Relaxed structures from a DFT study of these cases:
- rutile TiO2 with 1 Be for Ti and 1 interstitial Be in 8 formula units; lowest arrangement found, stress-free
- anatase TiO2 with 1 Be for Ti and 1 interstitial Be in 8 formula units; lowest arrangement found, stress-free

They can include metastable forms, forms that only their symmetry keeps from distorting, and reference structures, such as a clean host or a free molecule. Many lattices were held, and may come from another functional. Learned potentials proposed many of the starting structures, and made any amorphous part.

A crystal, started in the rutile structure (2 Be, 16 O and 7 Ti atoms), relaxed in PBEsol with the lattice free:
25
Lattice="4.5774 4.6649 0.0136 4.6036 -4.6908 0.0028 -4.6011 0.0062 -5.826" pbc="T T T"
O 1.374 -3.266 -5.801
O -1.313 3.064 -5.788
Ti 0.03 -0.206 -5.7
Ti 2.198 2.202 -4.478
O 3.695 0.829 -4.375
O 0.919 3.69 -4.387
O 0.964 -1.024 -4.321
O -0.862 0.812 -4.338
Ti 2.455 -2.404 -4.227
Ti 4.635 -0.011 -3.007
O 1.432 -3.404 -2.865
O 3.271 -1.482 -2.854
Ti 0.027 -0.108 -2.863
O 1.367 1.426 -2.928
O 3.291 3.085 -2.903
Be 2.669 -0.902 -1.452
O 1.087 -0.797 -1.461
O 3.519 0.598 -1.459
Ti 2.401 2.287 -1.451
O 3.607 -4.057 -1.438
O 5.746 -0.795 -1.423
Be 6.597 0.706 -1.43
O 3.257 -1.466 -0.035
Ti 0.129 0.038 -0.028
O 5.995 1.278 -0.026

A crystal, started in the rutile structure (2 Be, 16 O and 7 Ti atoms), relaxed in r2SCAN+rVV10 with the lattice free:
25
Lattice="4.5672 4.6513 0.0103 4.5941 -4.678 0.0027 -4.5891 0.0085 -5.8383" pbc="T T T"
O 1.37 -3.255 -5.812
O -1.304 3.063 -5.802
Ti 0.03 -0.184 -5.718
Ti 2.221 2.203 -4.493
O 3.687 0.821 -4.385
O 0.93 3.682 -4.397
O 0.964 -1.013 -4.334
O -0.872 0.808 -4.349
Ti 2.427 -2.401 -4.235
Ti 4.628 -0.029 -3.012
O 1.426 -3.386 -2.862
O 3.267 -1.479 -2.859
Ti 0.041 -0.089 -2.871
O 1.361 1.418 -2.938
O 3.287 3.073 -2.913
Be 2.656 -0.919 -1.457
O 1.083 -0.805 -1.461
O 3.514 0.596 -1.46
Ti 2.399 2.283 -1.454
O 3.601 -4.036 -1.445
O 5.733 -0.793 -1.432
Be 6.59 0.723 -1.436
O 3.254 -1.471 -0.045
Ti 0.118 0.024 -0.028
O 5.98 1.275 -0.032

A crystal, started in the rutile structure (2 Be, 16 O and 7 Ti atoms), relaxed in LDA with the lattice free:
25
Lattice="4.5264 4.6097 0.0082 4.5627 -4.6456 0.0015 -4.5509 0.0137 -5.7797" pbc="T T T"
O 1.369 -3.231 -5.752
Ti 0.039 -0.159 -5.662
O -1.29 3.051 -5.748
Ti 2.226 2.195 -4.445
O 0.918 3.643 -4.351
O 0.96 -1.005 -4.293
O -0.86 0.813 -4.309
O 3.659 0.812 -4.343
Ti 2.393 -2.39 -4.201
Ti 4.587 -0.051 -2.984
O 1.351 1.403 -2.902
O 3.257 3.048 -2.895
O 1.418 -3.358 -2.842
O 3.243 -1.471 -2.83
Ti 0.046 -0.082 -2.845
O 3.574 -4.012 -1.433
Be 2.646 -0.906 -1.438
O 1.079 -0.798 -1.444
O 5.693 -0.792 -1.425
O 3.482 0.588 -1.442
Be 6.529 0.702 -1.429
Ti 2.367 2.257 -1.439
O 3.232 -1.463 -0.037
Ti 0.102 0.001 -0.028
O 5.934 1.261 -0.035
